Relaxed structures: C2/c ZrMo2O8(001) on I-42d CuInS2(110)

1 cell of ZrMo2O8(001) on 1 of CuInS2(110), with [1-10] along [1-11]; the film is strained by −1.0% and −3.3% in the plane and +2.0% along its normal. The learned potential PET-MAD placed the film on the substrate, for up to three pairs of terminations. DFT then relaxed up to 6 Å on each side of the interface, with the rest of the substrate held and the rest of the film rigid, and the same atoms of each slab alone.

The interface (12 Cu, 12 In, 12 Mo, 48 O, 24 S and 6 Zr atoms), relaxed in r2SCAN+rVV10:
114
Lattice="6.7768 0 0 -2.3177 6.3681 0 0 0 56" pbc="T T F"
S 1.046 3.769 7.126
S 5.702 0.843 7.25
Cu -0.854 2.984 7.926
In 1.35 5.997 7.858
Cu 2.058 3.312 9.108
S 4.342 3.916 9.195
In 0.067 0.03 9.275
S 2.329 0.976 9.415
S 1.138 4.064 11.1
In 5.593 3.179 11.21
Cu 1.089 6.367 11.21
S 5.591 0.704 11.335
S 2.187 0.704 13.046
Cu 0 0 13.159
In 2.23 3.184 13.159
S 4.546 4.072 13.272
S 5.705 0.888 14.99
In 3.388 0 15.103
Cu -1.159 3.184 15.103
S 1.028 3.888 15.216
S 4.416 3.888 16.933
In 0 0 17.046
Cu 2.23 3.184 17.046
S 2.316 0.888 17.159
S 1.157 4.072 18.877
Cu 3.388 0 18.99
In -1.159 3.184 18.99
S 5.575 0.704 19.103
S 2.187 0.704 20.821
Cu 0 0 20.933
In 2.23 3.184 20.933
S 4.546 4.072 21.046
S 5.705 0.888 22.764
In 3.388 0 22.877
Cu -1.159 3.184 22.877
S 1.028 3.888 22.99
S 4.419 3.886 24.7
Cu 2.241 3.161 24.805
In 4.434 6.362 24.821
S 2.298 0.863 24.952
S 1.175 4.059 26.64
S 5.452 0.751 26.811
In -1.146 3.233 26.782
Cu 0.981 6.333 26.852
Cu -2.173 6.179 28.131
In 2.446 2.927 28.425
S 2.126 0.547 28.717
S 4.558 4.082 28.825
O 4.272 1.557 30.461
O 1.598 2.914 30.468
O 0.154 5.327 31.235
O 0.211 0.67 31.437
O 2.865 5.176 31.409
Zr 2.23 1.009 31.485
Mo 1.48 4.259 31.74
Mo 5.384 1.404 31.817
O -0.915 2.969 32.273
O 3.924 0.831 32.837
O 2.007 2.635 32.845
O 1.287 4.689 33.64
O 1.7 0.154 33.722
O 4.55 4.304 34.289
O 5.754 0.421 34.457
Mo 1.968 3.156 34.773
Zr 3.704 0.06 34.851
Mo -1.868 5.849 34.858
O 3.334 2.091 35.13
O 0.641 2.311 35.364
O 2.185 4.626 35.884
O -0.235 5.771 36.026
O 4.388 5.72 36.816
O 4.289 0.488 36.956
O -0.895 2.683 37.502
O 3.182 3.067 37.745
Zr 2.758 5.08 38.029
Mo -0.724 5.629 37.965
Mo 4.499 1.934 38.09
O 0.723 4.645 38.264
O 2.033 0.772 38.579
O 4.763 4.968 39.104
O 5.1 0.403 39.266
O 4.539 2.503 40.006
O 2.546 4.308 40.171
O 0.816 2.136 40.7
O -0.192 4.63 41.01
Mo 5.135 0.97 41.183
Zr 4.55 4.189 41.247
Mo 1.255 3.649 41.312
O 4.131 6.206 41.531
O 3.749 0.228 41.768
O 5.34 2.417 42.319
O 2.92 3.562 42.462
O 0.766 3.511 43.251
O -1.651 4.647 43.392
O 2.245 0.559 43.918
O 6.33 0.841 44.169
Zr -0.849 2.887 44.446
Mo 2.401 3.439 44.415
Mo -1.418 6.109 44.507
O 3.87 2.507 44.744
O 2.736 4.983 44.996
O 1.153 2.746 45.582
O -0.757 4.593 45.69
O 0.858 0.288 46.407
O 5.647 2.092 46.459
O 1.582 6.289 47.25
Mo 4.364 1.509 47.646
Zr 0.715 1.917 47.679
Mo -0.875 5.13 47.654
O 2.772 2.321 47.897
O 4.476 4.318 48.027
O 0.368 3.913 48.155
O 1.398 0.191 48.763
O 5.628 1.471 48.9

The strained slab of C2/c ZrMo2O8(001) alone (12 Mo, 48 O and 6 Zr atoms), relaxed in r2SCAN+rVV10:
66
Lattice="6.7768 0 0 -2.3177 6.3681 0 0 0 32" pbc="T T F"
O 3.985 1.447 6.739
O 1.452 2.758 6.89
O 0.15 5.385 7.507
O 2.822 5.007 7.633
O 0.071 0.623 7.755
Zr 2.112 1.009 7.968
Mo 5.245 1.415 7.992
Mo 1.402 4.178 8.004
O -1.068 3.005 8.376
O 3.969 0.861 9.195
O 1.983 2.642 9.238
O 1.278 4.713 9.959
O 1.675 0.178 10.056
O 4.548 4.306 10.663
O 5.739 0.415 10.899
Mo 1.93 3.193 11.135
Zr 3.691 0.064 11.202
Mo -1.881 5.854 11.229
O 3.271 2.088 11.489
O 0.582 2.371 11.71
O 2.168 4.651 12.249
O -0.252 5.796 12.392
O 4.371 5.745 13.181
O 4.271 0.513 13.322
O -0.912 2.708 13.868
O 3.165 3.091 14.111
Mo -0.742 5.654 14.33
Zr 2.74 5.105 14.394
Mo 4.481 1.959 14.456
O 0.705 4.67 14.629
O 2.016 0.797 14.945
O 4.746 4.992 15.47
O 5.082 0.428 15.631
O 4.521 2.528 16.371
O 2.529 4.333 16.537
O 0.799 2.161 17.065
O -0.209 4.655 17.376
Mo 5.118 0.995 17.549
Zr 4.533 4.214 17.613
Mo 1.238 3.673 17.677
O 4.113 6.231 17.896
O 3.732 0.252 18.134
O 5.323 2.442 18.685
O 2.903 3.587 18.827
O 0.749 3.536 19.616
O -1.668 4.672 19.757
O 2.227 0.584 20.284
O 6.312 0.866 20.535
Zr -0.866 2.911 20.812
Mo 2.383 3.464 20.78
Mo -1.435 6.134 20.873
O 3.853 2.532 21.11
O 2.718 5.008 21.361
O 1.136 2.771 21.948
O -0.775 4.618 22.055
O 0.841 0.313 22.773
O 5.63 2.117 22.824
O 1.565 6.314 23.615
Mo 4.347 1.534 24.011
Zr 0.698 1.942 24.044
Mo -0.893 5.155 24.019
O 2.754 2.346 24.263
O 4.459 4.343 24.393
O 0.351 3.938 24.521
O 1.38 0.216 25.128
O 5.611 1.495 25.265
